Relaxed structures from a DFT study of the reaction OH* → H* + O* on Mo(110) precovered with 8.0 O per nm²

They can include metastable forms and reference structures, such as a clean host or a free molecule. Learned potentials proposed many of the starting structures, and made any amorphous part.

A slab (Mo64O9), relaxed in rev-vdW-DF2 with the first 32 atoms held:
73
Lattice="10.9074 0 0 -3.6358 10.2836 0 0 0 22.5" pbc="T T F"
Mo 0 0 6
Mo 2.727 0 6
Mo 5.454 0 6
Mo 8.181 0 6
Mo -0.909 2.571 6
Mo 1.818 2.571 6
Mo 4.545 2.571 6
Mo 7.272 2.571 6
Mo -1.818 5.142 6
Mo 0.909 5.142 6
Mo 3.636 5.142 6
Mo 6.363 5.142 6
Mo -2.727 7.713 6
Mo 0 7.713 6
Mo 2.727 7.713 6
Mo 5.454 7.713 6
Mo 0.909 1.285 8.226
Mo 3.636 1.285 8.226
Mo 6.363 1.285 8.226
Mo 9.089 1.285 8.226
Mo 0 3.856 8.226
Mo 2.727 3.856 8.226
Mo 5.454 3.856 8.226
Mo 8.181 3.856 8.226
Mo -0.909 6.427 8.226
Mo 1.818 6.427 8.226
Mo 4.545 6.427 8.226
Mo 7.272 6.427 8.226
Mo -1.818 8.998 8.226
Mo 0.909 8.998 8.226
Mo 3.636 8.998 8.226
Mo 6.363 8.998 8.226
Mo 8.181 0.008 10.431
Mo 7.266 2.573 10.398
Mo 0.894 5.147 10.444
Mo 6.37 5.133 10.436
Mo 5.461 7.712 10.425
Mo 2.72 0.005 10.47
Mo 5.474 0.009 10.472
Mo 1.826 2.562 10.472
Mo 4.542 2.579 10.512
Mo 9.998 2.555 10.486
Mo 9.082 5.132 10.467
Mo 3.635 5.158 10.488
Mo -0.001 7.732 10.493
Mo 2.73 7.727 10.497
Mo 8.181 7.705 10.519
Mo 7.262 10.279 10.466
Mo 0.031 3.898 12.548
Mo 9.02 1.359 12.577
Mo 6.417 1.209 12.67
Mo 3.595 1.259 12.668
Mo 5.531 3.762 12.683
Mo 8.135 3.897 12.665
Mo 2.634 3.959 12.706
Mo 4.636 6.339 12.689
Mo -0.817 6.39 12.712
Mo 1.81 6.396 12.663
Mo 7.224 6.491 12.691
Mo 3.667 8.893 12.665
Mo -1.818 9.036 12.679
Mo 6.286 9.043 12.662
Mo 0.892 1.294 12.822
Mo 0.831 9.086 12.801
O 10.317 0.414 13.835
O 5.049 2.136 13.822
O 4.162 4.728 13.843
O 8.649 5.441 13.835
O 3.174 7.255 13.834
O 7.649 8.13 13.832
O 2.266 2.287 13.868
O -0.472 8.034 13.889
O 2.328 9.877 13.863
